Relaxed structures: Pnnm CrB4(001) on I4/mcm KInTe2(100)

5 cells of CrB4(001) on 2 of KInTe2(100), with [110] along [001]; the film is strained by +3.1% and −4.4% in the plane and +0.8% along its normal. The learned potential PET-MAD placed the film on the substrate, for up to three pairs of terminations. DFT then relaxed up to 6 Å on each side of the interface, with the rest of the substrate held and the rest of the film rigid, and the same atoms of each slab alone.

The interface (140 B, 35 Cr, 24 In, 24 K and 48 Te atoms), relaxed in r2SCAN+rVV10:
271
Lattice="7.3357 0 0 0 17.2422 0 0 0 48" pbc="T T F"
Te 7.334 1.601 6.65
Te 7.334 10.223 6.65
Te 3.667 7.028 6.655
Te 3.667 15.649 6.655
In 1.832 0.004 8.088
In 5.503 0.004 8.088
In 1.832 8.625 8.088
In 5.503 8.625 8.088
K 1.837 4.316 8.367
K 5.497 4.314 8.368
K 1.837 12.937 8.367
K 5.497 12.935 8.368
Te 3.667 1.516 9.63
Te 7.334 7.109 9.63
Te 3.667 10.137 9.63
Te 7.334 15.73 9.63
Te -0.001 2.77 11.02
Te 3.67 5.85 11.021
Te -0.001 11.391 11.02
Te 3.67 14.471 11.021
K 1.834 0 12.523
K 5.502 0 12.523
In 1.834 4.311 12.523
In 5.502 4.311 12.523
K 1.834 8.621 12.523
K 5.502 8.621 12.523
In 1.834 12.932 12.523
In 5.502 12.932 12.523
Te 3.668 2.788 14.046
Te 0 5.833 14.046
Te 3.668 11.409 14.046
Te 0 14.454 14.046
Te 0 1.523 15.311
Te 3.668 7.098 15.311
Te 0 10.144 15.311
Te 3.668 15.72 15.311
In 1.834 0 16.834
In 5.502 0 16.834
K 1.834 4.311 16.834
K 5.502 4.311 16.834
In 1.834 8.621 16.834
In 5.502 8.621 16.834
K 1.834 12.932 16.834
K 5.502 12.932 16.834
Te 3.668 1.523 18.356
Te 0 7.098 18.356
Te 3.668 10.144 18.356
Te 0 15.72 18.356
Te 0 2.788 19.621
Te 3.668 5.833 19.621
Te 0 11.409 19.621
Te 3.668 14.454 19.621
K 1.834 0 21.144
K 5.502 0 21.144
In 1.834 4.311 21.144
In 5.502 4.311 21.144
K 1.834 8.621 21.144
K 5.502 8.621 21.144
In 1.834 12.932 21.144
In 5.502 12.932 21.144
Te 3.668 2.788 22.667
Te 0 5.833 22.667
Te 3.668 11.409 22.667
Te 0 14.454 22.667
Te 0 1.523 23.932
Te 3.668 7.098 23.932
Te 0 10.144 23.932
Te 3.668 15.72 23.932
In 1.834 0 25.455
In 5.502 0 25.455
K 1.834 4.311 25.455
K 5.502 4.311 25.455
In 1.834 8.621 25.455
In 5.502 8.621 25.455
K 1.834 12.932 25.455
K 5.502 12.932 25.455
Te 3.694 1.611 26.869
Te 7.311 15.642 26.878
Te 7.327 7.112 26.99
Te 3.675 10.139 26.985
Te 4.026 14.574 28.348
Te 6.964 2.707 28.358
Te 3.696 5.573 28.511
Te 7.296 11.709 28.527
K 1.829 0.026 29.037
In 1.755 3.929 29.635
In 1.899 13.365 29.641
K 1.827 8.648 29.679
K 5.499 8.637 29.824
K 5.489 0.019 30.029
In 5.312 4.13 30.456
In 5.68 13.172 30.458
Te 0.121 5.938 30.769
Te 3.537 11.36 30.769
Te 3.03 1.982 31.338
Te 0.625 15.326 31.337
Cr 1.823 0.04 33.026
B 1.079 1.923 32.965
B 6.879 2.668 33.044
Cr 4.687 3.434 32.97
B 1.123 5.085 32.993
B 3.96 5.313 33.039
B 4.059 8.546 33.025
B 6.922 8.774 33.022
B 7.019 12.005 33.039
B 2.519 12.234 32.992
Cr 6.295 13.884 32.969
B 4.1 14.651 33.044
B 2.564 15.396 32.961
B 7.065 0.895 33.119
B 5.575 1.638 33.091
B 2.616 4.323 33.117
Cr 0.373 6.952 33.077
Cr 3.271 10.366 33.079
B 1.029 12.995 33.115
B 5.404 15.68 33.09
B 3.915 16.423 33.12
B 2.471 6.096 33.158
B 5.57 7.789 33.151
B 5.411 9.53 33.151
B 1.173 11.224 33.159
B 6.338 3.779 34.318
B 5.197 5.069 34.3
B 7.256 5.325 34.331
B 6.103 6.611 34.347
B 0.794 8.551 34.347
B 2.849 8.769 34.349
B 4.877 10.708 34.348
B 3.726 11.995 34.332
B 5.783 12.251 34.3
B 4.643 13.541 34.317
Cr 5.49 0.038 34.35
B 3.401 0.358 34.366
B 2.222 1.641 34.379
B 4.319 1.881 34.37
B 3.154 3.171 34.381
Cr 1.079 3.489 34.367
Cr 4.022 6.919 34.355
B 1.943 7.255 34.383
B 1.7 10.065 34.384
Cr 6.958 10.4 34.355
Cr 2.566 13.83 34.366
B 0.491 14.149 34.38
B 6.661 15.438 34.368
B 1.423 15.679 34.378
B 0.244 16.961 34.366
Cr 1.822 0.039 35.811
B 7.043 0.763 35.812
B 5.484 1.602 35.812
B 1.087 1.926 35.807
B 6.868 2.766 35.799
Cr 4.755 3.483 35.809
B 2.636 4.217 35.809
B 1.073 5.047 35.801
B 4.037 5.368 35.804
B 2.468 6.201 35.818
Cr 0.35 6.933 35.823
B 5.575 7.662 35.806
B 4.015 8.497 35.81
B 6.965 8.822 35.809
B 5.405 9.657 35.806
Cr 3.295 10.387 35.823
B 1.176 11.119 35.818
B 6.944 11.952 35.803
B 2.572 12.273 35.801
B 1.009 13.103 35.809
Cr 6.226 13.837 35.809
B 4.112 14.554 35.798
B 2.558 15.393 35.806
B 5.497 15.717 35.812
B 3.937 16.556 35.812
Cr 5.489 0.038 37.236
B 3.435 0.342 37.238
B 2.23 1.64 37.238
B 4.353 1.888 37.238
B 3.143 3.184 37.236
Cr 1.088 3.487 37.236
B 6.369 3.791 37.238
B 5.164 5.088 37.238
B 7.287 5.336 37.238
B 6.077 6.632 37.236
Cr 4.022 6.935 37.236
B 1.968 7.239 37.238
B 0.763 8.537 37.238
B 2.885 8.785 37.238
B 1.676 10.081 37.236
Cr 6.956 10.383 37.236
B 4.902 10.687 37.238
B 3.697 11.985 37.238
B 5.82 12.233 37.238
B 4.61 13.529 37.236
Cr 2.555 13.832 37.236
B 0.501 14.136 37.238
B 6.631 15.434 37.238
B 1.418 15.682 37.238
B 0.209 16.978 37.236
Cr 1.822 0.042 38.635
B 7.046 0.78 38.645
B 5.488 1.605 38.638
B 1.095 1.924 38.637
B 6.868 2.746 38.646
Cr 4.757 3.49 38.635
B 2.645 4.228 38.645
B 1.086 5.053 38.638
B 4.03 5.372 38.637
B 2.467 6.194 38.646
Cr 0.355 6.939 38.635
B 5.579 7.677 38.645
B 4.021 8.502 38.638
B 6.964 8.821 38.637
B 5.401 9.643 38.646
Cr 3.29 10.387 38.635
B 1.178 11.125 38.645
B 6.955 11.95 38.638
B 2.563 12.269 38.637
B 1 13.091 38.646
Cr 6.224 13.835 38.635
B 4.112 14.573 38.645
B 2.553 15.398 38.638
B 5.497 15.718 38.637
B 3.934 16.54 38.646
Cr 5.491 0.04 40.031
Cr 1.09 3.488 40.031
Cr 4.024 6.937 40.031
Cr 6.958 10.385 40.031
Cr 2.557 13.834 40.031
B 3.42 0.352 40.108
B 2.236 1.662 40.129
B 4.344 1.866 40.133
B 3.162 3.174 40.109
B 6.354 3.801 40.108
B 5.17 5.111 40.129
B 7.278 5.314 40.133
B 6.096 6.623 40.109
B 1.953 7.249 40.108
B 0.768 8.559 40.129
B 2.877 8.763 40.133
B 1.695 10.071 40.109
B 4.887 10.698 40.108
B 3.703 12.008 40.129
B 5.811 12.211 40.133
B 4.629 13.52 40.109
B 0.486 14.146 40.108
B 6.637 15.456 40.129
B 1.41 15.659 40.133
B 0.228 16.968 40.109
B 7.042 0.878 41.305
B 6.875 2.649 41.305
B 2.641 4.327 41.305
B 2.474 6.097 41.305
B 5.575 7.775 41.305
B 5.408 9.546 41.305
B 1.173 11.224 41.305
B 1.006 12.994 41.305
B 4.108 14.672 41.305
B 3.941 16.442 41.305
Cr 1.825 0.039 41.387
B 5.551 1.633 41.392
B 1.031 1.891 41.392
Cr 4.759 3.487 41.387
B 1.15 5.081 41.392
B 3.965 5.34 41.392
Cr 0.358 6.936 41.387
B 4.084 8.53 41.392
B 6.9 8.788 41.392
Cr 3.292 10.384 41.387
B 7.018 11.978 41.392
B 2.498 12.237 41.392
Cr 6.226 13.833 41.387
B 2.617 15.427 41.392
B 5.433 15.685 41.392

The strained slab of Pnnm CrB4(001) alone (140 B and 35 Cr atoms), relaxed in r2SCAN+rVV10:
175
Lattice="7.3357 0 0 0 17.2422 0 0 0 21.6" pbc="T T F"
Cr 1.815 0.057 6.65
B 5.525 1.674 6.585
B 1.04 1.888 6.585
Cr 4.75 3.505 6.65
B 1.123 5.122 6.585
B 3.975 5.337 6.585
Cr 0.348 6.954 6.65
B 4.057 8.571 6.585
B 6.909 8.785 6.585
Cr 3.283 10.402 6.65
B 6.992 12.019 6.585
B 2.507 12.234 6.585
Cr 6.217 13.851 6.65
B 2.59 15.467 6.585
B 5.442 15.682 6.585
B 7.024 0.915 6.694
B 6.876 2.647 6.694
B 2.623 4.364 6.694
B 2.475 6.095 6.694
B 5.557 7.812 6.694
B 5.409 9.544 6.694
B 1.156 11.261 6.694
B 1.008 12.992 6.694
B 4.09 14.709 6.694
B 3.942 16.441 6.694
Cr 5.483 0.057 7.933
B 3.401 0.363 7.925
B 2.261 1.667 7.892
B 4.304 1.895 7.892
B 3.164 3.199 7.925
Cr 1.082 3.505 7.933
B 6.336 3.812 7.925
B 5.195 5.116 7.892
B 7.238 5.344 7.892
B 6.098 6.648 7.925
Cr 4.016 6.954 7.933
B 1.934 7.26 7.925
B 0.794 8.564 7.892
B 2.837 8.792 7.892
B 1.697 10.096 7.925
Cr 6.95 10.402 7.933
B 4.868 10.709 7.925
B 3.728 12.012 7.892
B 5.771 12.241 7.892
B 4.631 13.544 7.925
Cr 2.549 13.851 7.933
B 0.467 14.157 7.925
B 6.663 15.461 7.892
B 1.37 15.689 7.892
B 0.229 16.993 7.925
Cr 1.815 0.057 9.395
B 7.035 0.787 9.376
B 5.471 1.618 9.372
B 1.094 1.944 9.373
B 6.865 2.774 9.375
Cr 4.75 3.505 9.395
B 2.634 4.236 9.376
B 1.069 5.067 9.372
B 4.028 5.392 9.373
B 2.464 6.223 9.376
Cr 0.348 6.954 9.395
B 5.568 7.684 9.376
B 4.004 8.515 9.372
B 6.963 8.841 9.373
B 5.398 9.671 9.375
Cr 3.282 10.402 9.395
B 1.166 11.133 9.376
B 6.938 11.964 9.372
B 2.561 12.289 9.373
B 0.997 13.12 9.375
Cr 6.217 13.851 9.395
B 4.101 14.581 9.376
B 2.536 15.412 9.372
B 5.496 15.737 9.373
B 3.931 16.568 9.375
Cr 5.482 0.056 10.803
B 3.428 0.36 10.805
B 2.223 1.657 10.805
B 4.345 1.905 10.805
B 3.136 3.201 10.803
Cr 1.081 3.504 10.803
B 6.362 3.808 10.805
B 5.157 5.106 10.805
B 7.28 5.354 10.805
B 6.07 6.65 10.803
Cr 4.015 6.953 10.803
B 1.961 7.257 10.805
B 0.756 8.554 10.805
B 2.878 8.802 10.805
B 1.669 10.098 10.803
Cr 6.949 10.401 10.803
B 4.895 10.705 10.805
B 3.69 12.003 10.805
B 5.813 12.251 10.805
B 4.603 13.547 10.803
Cr 2.548 13.85 10.803
B 0.494 14.153 10.805
B 6.624 15.451 10.805
B 1.411 15.699 10.805
B 0.202 16.995 10.803
Cr 1.815 0.059 12.202
B 7.039 0.797 12.212
B 5.481 1.622 12.205
B 1.088 1.942 12.204
B 6.861 2.764 12.213
Cr 4.75 3.508 12.202
B 2.638 4.246 12.212
B 1.079 5.071 12.205
B 4.023 5.39 12.204
B 2.46 6.212 12.213
Cr 0.348 6.956 12.202
B 5.572 7.694 12.212
B 4.013 8.519 12.205
B 6.957 8.839 12.204
B 5.394 9.66 12.213
Cr 3.283 10.405 12.202
B 1.171 11.143 12.212
B 6.948 11.968 12.205
B 2.556 12.287 12.204
B 0.992 13.109 12.213
Cr 6.217 13.853 12.202
B 4.105 14.591 12.212
B 2.546 15.416 12.205
B 5.49 15.736 12.204
B 3.927 16.557 12.213
Cr 5.484 0.058 13.598
Cr 1.083 3.506 13.598
Cr 4.017 6.954 13.598
Cr 6.951 10.403 13.598
Cr 2.55 13.851 13.598
B 3.413 0.37 13.675
B 2.228 1.68 13.696
B 4.337 1.883 13.699
B 3.155 3.192 13.676
B 6.347 3.818 13.675
B 5.163 5.128 13.696
B 7.271 5.332 13.699
B 6.089 6.64 13.676
B 1.946 7.267 13.675
B 0.761 8.577 13.696
B 2.87 8.78 13.699
B 1.688 10.089 13.676
B 4.88 10.715 13.675
B 3.696 12.025 13.696
B 5.804 12.229 13.699
B 4.622 13.537 13.676
B 0.478 14.164 13.675
B 6.63 15.474 13.696
B 1.403 15.677 13.699
B 0.221 16.986 13.676
B 7.035 0.896 14.872
B 6.868 2.666 14.872
B 2.633 4.345 14.872
B 2.466 6.115 14.872
B 5.568 7.793 14.872
B 5.401 9.563 14.872
B 1.166 11.241 14.872
B 0.999 13.012 14.872
B 4.101 14.69 14.872
B 3.934 16.46 14.872
Cr 1.818 0.057 14.954
B 5.544 1.651 14.959
B 1.024 1.909 14.959
Cr 4.752 3.505 14.954
B 1.143 5.099 14.959
B 3.958 5.358 14.959
Cr 0.351 6.954 14.954
B 4.077 8.547 14.959
B 6.893 8.806 14.959
Cr 3.285 10.402 14.954
B 7.011 11.996 14.959
B 2.491 12.254 14.959
Cr 6.219 13.85 14.954
B 2.61 15.444 14.959
B 5.426 15.703 14.959
